Relaxed structures: Pd(001) on MgCO3(10−14) (calcite structure)

The metal film is strained to fit the substrate, and the learned potential PET-MAD placed it. DFT then relaxed the substrate's upper half and the film's two nearest planes, with the rest of the film rigid.

The substrate's slab alone (24 C, 24 Mg and 72 O atoms), relaxed in r2SCAN+rVV10:
120
Lattice="-3.6661 -7.8089 0 11.107 -3.9045 0 0 0 28.6287" pbc="T T F"
O 6.199 -10.607 5.5
O -0.12 -7.448 5.5
O 8.507 -7.448 5.5
O 3.719 -6.702 5.5
O 6.026 -3.544 5.5
O 1.239 -2.798 5.5
O 1.641 -8.671 6.12
O 5.842 -8.493 6.12
O -0.839 -4.767 6.12
O 7.787 -4.767 6.12
O 3.361 -4.589 6.12
O 0.881 -0.684 6.12
C 6.532 -9.597 6.169
C 0.936 -7.577 6.169
C 4.051 -5.692 6.169
C -1.545 -3.673 6.169
C 7.082 -3.673 6.169
C 1.571 -1.788 6.169
Mg 3.736 -8.545 6.333
Mg -1.781 -6.651 6.333
Mg 6.846 -6.651 6.333
Mg 1.256 -4.64 6.333
Mg 9.882 -4.64 6.333
Mg 4.366 -2.746 6.333
O 7.581 -9.633 6.952
O 1.349 -6.612 6.953
O 5.1 -5.728 6.952
O -1.131 -2.708 6.953
O 7.495 -2.708 6.953
O 2.62 -1.824 6.952
O 3.659 -7.862 8.246
O -1.195 -7.012 8.247
O 7.432 -7.012 8.247
O 1.178 -3.957 8.246
O 9.805 -3.957 8.246
O 4.952 -3.108 8.247
Mg 7.484 -8.962 8.938
Mg 1.916 -6.986 8.938
Mg 5.004 -5.058 8.938
Mg -0.565 -3.082 8.938
Mg 8.062 -3.082 8.938
Mg 2.523 -1.153 8.938
O 5.396 -9.048 8.958
O 0.95 -8.84 8.958
C 4.709 -7.964 8.981
C -0.841 -6.018 8.982
C 7.786 -6.018 8.982
O 2.916 -5.144 8.958
O -1.53 -4.935 8.958
O 7.097 -4.935 8.958
C 2.228 -4.06 8.981
C 10.855 -4.06 8.981
C 5.306 -2.114 8.982
O 0.435 -1.239 8.958
O 7.543 -10.888 9.723
O 2.678 -10.02 9.723
O 5.063 -6.983 9.723
O 0.198 -6.115 9.723
O 8.825 -6.115 9.723
O 2.583 -3.079 9.723
O -1.223 -8.248 10.908
O 7.403 -8.248 10.908
O 2.527 -7.363 10.908
O 4.923 -4.344 10.908
O 0.047 -3.459 10.908
O 8.674 -3.459 10.908
C 5.364 -10.293 11.659
Mg 2.592 -9.293 11.707
O 4.678 -9.209 11.691
C -0.19 -8.34 11.659
C 8.437 -8.34 11.659
Mg -2.943 -7.37 11.707
Mg 5.684 -7.37 11.707
C 2.884 -6.389 11.659
O -1.98 -5.517 11.691
O 6.647 -5.517 11.691
Mg 0.112 -5.389 11.707
Mg 8.738 -5.389 11.707
O 2.198 -5.304 11.691
C 5.956 -4.436 11.659
Mg 3.203 -3.465 11.707
C 0.403 -2.484 11.659
O 4.166 -1.613 11.691
O -0.283 -1.4 11.691
O 6.412 -10.403 12.395
O 0.156 -7.345 12.395
O 8.782 -7.345 12.395
O 3.931 -6.499 12.395
O 6.302 -3.441 12.395
O 1.451 -2.594 12.395
O 2.491 -8.627 13.69
O -2.383 -7.744 13.69
O 6.244 -7.744 13.69
O 0.011 -4.722 13.69
O 8.637 -4.722 13.69
O 3.763 -3.84 13.69
Mg 6.334 -9.718 14.308
Mg 0.743 -7.706 14.308
Mg 3.854 -5.814 14.308
Mg -1.738 -3.801 14.308
Mg 6.889 -3.801 14.308
Mg 1.374 -1.909 14.308
O 4.229 -9.768 14.523
O 8.429 -9.591 14.523
C 3.539 -8.664 14.474
C -1.972 -6.78 14.474
C 6.655 -6.78 14.474
O 1.748 -5.864 14.523
O 5.949 -5.686 14.523
C 1.059 -4.76 14.474
C 9.685 -4.76 14.474
C 4.175 -2.875 14.474
O -0.732 -1.959 14.523
O 3.469 -1.782 14.522
O 3.871 -7.655 15.144
O -0.917 -6.908 15.144
O 7.71 -6.908 15.144
O 1.391 -3.751 15.144
O 10.017 -3.751 15.144
O 5.229 -3.004 15.144

The strained film alone (52 Pd atoms), relaxed in r2SCAN+rVV10:
52
Lattice="-3.6661 -7.8089 0 11.107 -3.9045 0 0 0 28.6287" pbc="T T F"
Pd 5.956 -10.114 17.446
Pd 3.11 -9.813 17.446
Pd 9.074 -7.711 17.446
Pd 6.229 -7.411 17.446
Pd 3.384 -7.11 17.446
Pd 0.539 -6.81 17.446
Pd -2.306 -6.51 17.446
Pd 9.348 -5.008 17.446
Pd 6.503 -4.708 17.446
Pd 3.658 -4.407 17.446
Pd 0.812 -4.107 17.446
Pd 3.931 -1.704 17.446
Pd 1.086 -1.404 17.446
Pd 7.239 -11.617 19.338
Pd 7.512 -8.914 19.338
Pd 4.667 -8.613 19.338
Pd 1.822 -8.313 19.338
Pd -1.023 -8.013 19.338
Pd 7.786 -6.21 19.338
Pd 4.941 -5.91 19.338
Pd 2.096 -5.61 19.338
Pd -0.749 -5.309 19.338
Pd 8.06 -3.507 19.338
Pd 5.215 -3.207 19.338
Pd 2.369 -2.907 19.338
Pd -0.476 -2.606 19.338
Pd 5.952 -10.115 21.246
Pd 3.107 -9.815 21.246
Pd 9.071 -7.712 21.246
Pd 6.226 -7.412 21.246
Pd 3.381 -7.112 21.246
Pd 0.536 -6.811 21.246
Pd -2.309 -6.511 21.246
Pd 9.345 -5.009 21.246
Pd 6.5 -4.709 21.246
Pd 3.655 -4.409 21.246
Pd 0.809 -4.108 21.246
Pd 3.928 -1.705 21.246
Pd 1.083 -1.405 21.246
Pd 7.238 -11.617 23.192
Pd 7.512 -8.914 23.192
Pd 4.667 -8.613 23.192
Pd 1.822 -8.313 23.192
Pd -1.024 -8.013 23.192
Pd 7.786 -6.211 23.192
Pd 4.94 -5.91 23.192
Pd 2.095 -5.61 23.192
Pd -0.75 -5.31 23.192
Pd 8.059 -3.507 23.192
Pd 5.214 -3.207 23.192
Pd 2.369 -2.907 23.192
Pd -0.476 -2.606 23.192
